Relaxed point defects in MgZn2Te3 (Cc)

Each is one defect in a periodic cell, named by the atoms that it adds and removes. Nearby atoms may have rearranged, and its site needn't be the most stable one. Unless it was free, the lattice is the bulk crystal's, which may come from another functional.

In in place of one Mg atom (InMg7Te24Zn16, charge -1), relaxed in r2SCAN+rVV10:
48
Lattice="-6.297 6.5934 7.1425 -6.297 -6.5934 7.1425 8.8901 6.5934 7.1543" pbc="T T T"
In 0.028 1.079 1.766
Mg -1.247 -1.129 3.44
Te -2.564 1.192 4.375
Te 1.219 3.189 4.471
Mg -2.532 1.133 7.137
Zn 1.288 3.186 7.133
Zn 4.979 5.408 7.092
Zn -2.429 5.482 7.133
Te 7.464 5.277 7.811
Te -3.781 -1.211 7.925
Te -3.815 3.417 8.046
Te 0.059 5.369 7.957
Te 0.071 1.07 8.101
Te 3.742 3.312 8.085
Zn -7.633 -3.185 10.646
Mg -3.775 -1.143 10.681
Zn -7.538 1.119 10.718
Zn -3.749 3.349 10.709
Mg 0.064 5.46 10.718
Zn -3.641 7.692 10.688
Zn 3.835 7.686 10.688
Zn 0.169 1.097 10.778
Zn 3.758 3.202 10.758
Te -5.034 1.185 11.527
Te -1.17 -1.078 11.593
Te -8.764 -1.039 11.638
Te -8.862 3.231 11.578
Te -1.268 3.2 11.606
Te -4.912 5.52 11.641
Te 2.68 5.494 11.606
Te -1.16 7.794 11.569
Te 2.568 9.821 11.582
Te 2.523 1.211 11.857
Zn -8.694 3.293 14.214
Zn -1.293 3.276 14.249
Zn 2.609 5.486 14.241
Zn 2.594 9.832 14.232
Mg -5.007 1.119 14.285
Zn -4.966 5.554 14.285
Mg -1.128 7.717 14.32
Te 1.176 3.488 15.128
Te -2.49 5.449 15.14
Te -9.75 1.112 15.164
Te -2.392 1.06 15.181
Te -6.242 3.427 15.186
Te 1.483 7.664 15.225
Zn -6.224 3.37 17.844
Mg -2.533 5.622 17.917

In in place of one Mg atom (InMg15Te48Zn32, charge +1), relaxed in r2SCAN+rVV10:
96
Lattice="5.0005 0 -14.2909 -15.1871 0 -0.0118 -7.5936 13.1869 -0.0059" pbc="T T T"
In -10.18 1.128 -14.297
Zn -2.591 5.501 -14.292
Zn -10.182 9.847 -14.301
Te -7.666 5.404 -13.477
Te -0.08 5.402 -13.469
Te -11.48 12 -13.483
Te -3.893 11.965 -13.469
Te -7.532 1.084 -13.353
Te 0.015 1.084 -13.359
Te -11.514 3.424 -13.38
Te -3.902 3.393 -13.368
Te -11.365 7.667 -13.37
Te -3.778 7.682 -13.361
Te -15.285 9.983 -13.378
Te -7.692 10.002 -13.371
Zn -7.65 1.093 -10.666
Zn -0.051 1.086 -10.707
Zn -11.427 3.328 -10.689
Zn -3.839 3.34 -10.712
Mg -7.632 5.477 -10.715
Mg -0.054 5.462 -10.708
Zn -11.427 7.679 -10.716
Zn -3.835 7.685 -10.708
Zn -15.218 9.923 -10.72
Zn -7.637 9.934 -10.714
Mg -11.441 12.054 -10.723
Mg -3.839 12.066 -10.675
Te -5.134 1.187 -9.91
Te 2.456 1.188 -9.896
Te -8.926 7.783 -9.907
Te -1.332 7.782 -9.902
Te -8.944 3.209 -9.8
Te -1.355 3.192 -9.793
Te -12.619 5.499 -9.802
Te -5.019 5.508 -9.79
Te -12.738 9.785 -9.806
Te -5.15 9.795 -9.802
Te -16.409 12.091 -9.796
Te -8.826 12.1 -9.792
Mg -16.486 7.725 -7.156
Zn -12.682 9.847 -7.153
Mg -12.685 1.13 -7.145
Mg -5.099 1.131 -7.144
Zn -8.888 3.259 -7.137
Zn -1.296 3.261 -7.14
Zn -12.68 5.502 -7.144
Zn -5.09 5.503 -7.142
Mg -8.891 7.724 -7.15
Zn -5.086 9.849 -7.143
Zn -16.474 12.092 -7.141
Zn -8.89 12.094 -7.145
Te -10.178 5.409 -6.336
Te -2.586 5.41 -6.336
Te -13.97 12 -6.343
Te -6.385 12.005 -6.337
Te -10.07 1.084 -6.227
Te -2.474 1.087 -6.212
Te -13.998 3.392 -6.227
Te -6.403 3.398 -6.229
Te -13.869 7.677 -6.231
Te -6.275 7.68 -6.225
Te -17.792 9.991 -6.237
Te -10.199 9.991 -6.236
Zn -10.121 1.086 -3.586
Zn -2.593 1.092 -3.574
Zn -6.353 3.338 -3.582
Zn -13.904 3.388 -3.582
Mg -10.134 5.478 -3.584
Mg -2.553 5.48 -3.587
Zn -13.923 7.709 -3.591
Zn -6.329 7.668 -3.585
Zn -17.721 9.925 -3.592
Zn -10.136 9.922 -3.596
Mg -6.325 12.019 -3.59
Mg -13.947 12.061 -3.59
Te -7.627 1.187 -2.759
Te -0.039 1.191 -2.792
Te -11.427 7.784 -2.763
Te -3.834 7.786 -2.757
Te -11.436 3.195 -2.672
Te -3.858 3.209 -2.667
Te -15.121 5.523 -2.67
Te -15.242 9.797 -2.659
Te -7.65 9.78 -2.671
Te -18.911 12.101 -2.672
Te -11.322 12.092 -2.663
Te -7.524 5.506 -2.645
Mg -7.602 1.128 -0.007
Zn -3.847 3.244 -0.035
Zn -11.366 3.287 -0.043
Zn -15.141 5.532 -0.042
Mg -18.978 7.713 -0.019
Mg -11.392 7.733 -0.011
Zn -7.549 9.8 -0.042
Zn -18.968 12.048 -0.047
Zn -11.424 12.11 -0.037

In in place of one Mg atom (InMg15Te48Zn32, atomic moments summing to 0.6 μB), relaxed in r2SCAN+rVV10:
96
Lattice="5.0005 0 -14.2909 -15.1871 0 -0.0118 -7.5936 13.1869 -0.0059" pbc="T T T"
Mg -2.596 1.126 -14.295
Zn -6.328 3.283 -14.296
Mg -13.981 7.729 -14.303
Zn -13.916 12.054 -14.301
In -10.181 1.123 -14.225
Te -7.676 5.398 -13.482
Te -0.098 5.429 -13.483
Te -11.428 11.98 -13.483
Te 0.028 1.077 -13.374
Te -3.858 3.408 -13.372
Te -11.372 7.692 -13.372
Te -3.779 7.653 -13.365
Te -15.293 9.995 -13.381
Te -7.715 9.958 -13.379
Te -3.971 11.836 -13.439
Te -7.362 1.078 -13.322
Te -11.585 3.552 -13.348
Zn -7.601 1.097 -10.688
Zn -0.036 1.091 -10.72
Zn -3.824 3.34 -10.721
Zn -11.444 3.362 -10.713
Mg -7.638 5.466 -10.725
Mg -0.044 5.475 -10.725
Zn -11.429 7.689 -10.728
Zn -3.835 7.683 -10.721
Zn -15.223 9.934 -10.728
Zn -7.629 9.927 -10.726
Mg -3.851 12.046 -10.698
Mg -11.428 12.059 -10.725
Te -5.1 1.192 -9.874
Te 2.47 1.194 -9.907
Te -8.926 7.781 -9.911
Te -1.333 7.786 -9.903
Te -8.949 3.197 -9.812
Te -1.341 3.203 -9.8
Te -12.623 5.527 -9.782
Te -5.019 5.504 -9.796
Te -12.737 9.794 -9.808
Te -5.15 9.776 -9.788
Te -16.411 12.106 -9.808
Te -8.811 12.097 -9.799
Mg -12.689 1.13 -7.154
Zn -8.892 3.258 -7.153
Zn -1.283 3.261 -7.15
Mg -16.484 7.726 -7.156
Mg -8.889 7.72 -7.153
Zn -12.679 9.848 -7.155
Zn -16.482 12.094 -7.155
Zn -8.877 12.09 -7.152
Mg -5.101 1.131 -7.129
Zn -12.68 5.521 -7.145
Zn -5.088 5.503 -7.148
Zn -5.086 9.837 -7.144
Te -10.179 5.41 -6.332
Te -2.582 5.408 -6.334
Te -13.978 11.998 -6.342
Te -6.371 11.993 -6.341
Te -10.071 1.085 -6.221
Te -2.478 1.086 -6.246
Te -13.984 3.408 -6.249
Te -6.409 3.401 -6.231
Te -13.87 7.687 -6.218
Te -6.274 7.673 -6.215
Te -17.791 9.99 -6.231
Te -10.195 9.988 -6.234
Zn -10.136 1.093 -3.572
Zn -2.562 1.1 -3.607
Zn -6.348 3.343 -3.581
Zn -13.921 3.351 -3.602
Mg -10.145 5.466 -3.576
Mg -2.546 5.472 -3.576
Zn -13.93 7.688 -3.574
Zn -6.338 7.686 -3.57
Zn -17.726 9.932 -3.579
Zn -10.132 9.933 -3.582
Mg -6.33 12.047 -3.589
Mg -13.948 12.058 -3.586
Te -0.038 1.187 -2.857
Te -7.631 1.191 -2.762
Te -11.426 7.786 -2.766
Te -3.835 7.785 -2.758
Te -11.448 3.194 -2.653
Te -3.859 3.203 -2.667
Te -15.115 5.505 -2.66
Te -7.528 5.51 -2.65
Te -15.243 9.791 -2.661
Te -7.648 9.795 -2.66
Te -18.911 12.102 -2.653
Te -11.325 12.105 -2.67
Zn -3.843 3.27 -0.024
Zn -15.167 5.539 -0.021
Zn -7.583 5.515 -0.008
Mg -11.387 7.715 -0.008
Zn -15.177 9.825 -0.016
Zn -7.58 9.8 -0.017
Zn -11.434 12.064 -0.033

In in place of one Mg atom (InMg7Te24Zn16, charge -1), relaxed in HSE06:
48
Lattice="-6.297 6.5934 7.1425 -6.297 -6.5934 7.1425 8.8901 6.5934 7.1543" pbc="T T T"
In 0.028 1.076 1.762
Mg -1.247 -1.125 3.442
Te -2.552 1.184 4.374
Te 1.221 3.19 4.46
Mg -2.53 1.129 7.13
Zn 1.288 3.194 7.125
Zn 4.978 5.411 7.084
Zn -2.432 5.475 7.129
Te 7.462 5.281 7.823
Te -3.78 -1.199 7.935
Te -3.81 3.403 8.043
Te 0.061 5.375 7.966
Te 0.059 1.073 8.094
Te 3.746 3.312 8.08
Zn -7.631 -3.184 10.654
Mg -3.777 -1.145 10.684
Zn -7.541 1.124 10.723
Zn -3.754 3.351 10.708
Mg 0.062 5.46 10.72
Zn -3.639 7.695 10.687
Zn 3.839 7.686 10.692
Zn 0.18 1.098 10.776
Zn 3.76 3.194 10.76
Te -5.028 1.176 11.527
Te -1.175 -1.075 11.581
Te -8.776 -1.036 11.632
Te -8.861 3.244 11.575
Te -1.265 3.203 11.602
Te -4.925 5.53 11.63
Te 2.675 5.49 11.6
Te -1.16 7.784 11.577
Te 2.579 9.83 11.583
Te 2.532 1.197 11.871
Zn -8.696 3.305 14.212
Zn 2.608 5.489 14.242
Zn 2.591 9.831 14.237
Mg -5.007 1.115 14.279
Zn -1.286 3.278 14.251
Zn -4.968 5.549 14.283
Mg -1.132 7.714 14.319
Te 1.183 3.485 15.137
Te -2.487 5.45 15.145
Te -9.752 1.114 15.161
Te -2.402 1.062 15.179
Te -6.236 3.415 15.192
Te 1.469 7.661 15.229
Zn -6.222 3.365 17.853
Mg -2.532 5.624 17.915
